Relaxed surfaces of TaMoN2 (P-6m2)

Miller indices refer to the conventional cell with roughly a = 2.9 Å, c = 5.7 Å. A slab's termination, or an adsorbate's site, needn't be the most stable one. Unless it was free, the lattice is the bulk crystal's, which may come from another functional.

A (10-10) slab (12 Mo, 24 N and 12 Ta atoms), relaxed in r2SCAN with the first 16 atoms held:
48
Lattice="5.711 0 0 0 5.8141 0 0 0 28.3272" pbc="T T F"
Ta 0 0 12.485
Mo 2.855 0 12.485
Ta 0 2.907 12.485
Mo 2.855 2.907 12.485
N 1.425 1.454 13.324
N 4.286 1.454 13.324
N 1.425 4.361 13.324
N 4.286 4.361 13.324
Ta 0 1.454 15.003
Mo 2.855 1.454 15.003
Ta 0 4.361 15.003
Mo 2.855 4.361 15.003
N 1.425 0 15.842
N 4.286 0 15.842
N 1.425 2.907 15.842
N 4.286 2.907 15.842
N 1.007 1.454 7.195
N 1.007 4.361 7.195
Ta 5.275 0 7.312
Ta 5.275 2.907 7.312
Mo 2.482 0 7.743
Mo 2.482 2.907 7.743
N 4.05 1.454 8.361
N 4.05 4.361 8.361
Ta 5.7 1.454 9.895
Ta 5.7 4.361 9.895
Mo 2.826 1.454 10.047
Mo 2.826 4.361 10.047
N 1.395 0 10.813
N 4.315 0 10.819
N 1.395 2.907 10.813
N 4.315 2.907 10.819
Mo 2.853 0 17.543
Ta 5.709 0 17.524
Mo 2.853 2.907 17.543
Ta 5.709 2.907 17.524
N 1.42 1.454 18.339
N 4.288 1.454 18.339
N 1.42 4.361 18.339
N 4.288 4.361 18.339
Mo 2.853 1.454 20.012
Mo 2.853 4.361 20.012
Ta 5.709 1.454 20.089
Ta 5.709 4.361 20.089
N 1.461 0 20.692
N 4.245 0 20.692
N 1.461 2.907 20.692
N 4.245 2.907 20.692

A (20-21) slab (9 Mo, 18 N and 9 Ta atoms), relaxed in r2SCAN with the first 14 atoms held:
36
Lattice="2.9071 0 0 1.4535 11.6961 0 0 0 25.8606" pbc="T T F"
N 2.907 0.669 11.035
Ta 1.454 5.035 11.138
N 2.907 3.463 11.651
Mo 1.454 7.824 11.753
N 2.907 6.246 12.264
Ta 1.454 10.612 12.367
N 2.907 9.04 12.88
Mo 2.907 1.705 12.982
N 1.454 0.127 13.493
Ta 2.907 4.493 13.596
N 1.454 2.921 14.109
Mo 2.907 7.282 14.211
N 1.454 5.705 14.723
Ta 2.907 10.07 14.826
Ta 1.454 11.347 7.398
N 1.454 1.107 7.544
N 2.907 10.029 8.042
Mo 2.907 2.47 8.306
Ta 2.907 5.452 8.683
N 1.454 3.927 9.225
Mo 2.907 8.293 9.383
N 1.454 6.753 9.753
Ta 2.907 11.173 9.874
N 1.454 9.586 10.432
Mo 1.454 2.25 10.581
N 1.454 8.489 15.306
Mo 1.454 1.188 15.426
N 1.454 11.271 15.895
Ta 1.454 3.978 16.143
N 2.907 2.331 16.508
Mo 1.454 6.754 16.65
N 2.907 5.234 17.039
Ta 1.454 9.508 17.337
N 2.907 7.955 17.605
Mo 2.907 0.566 17.715
N 2.907 10.83 18.193
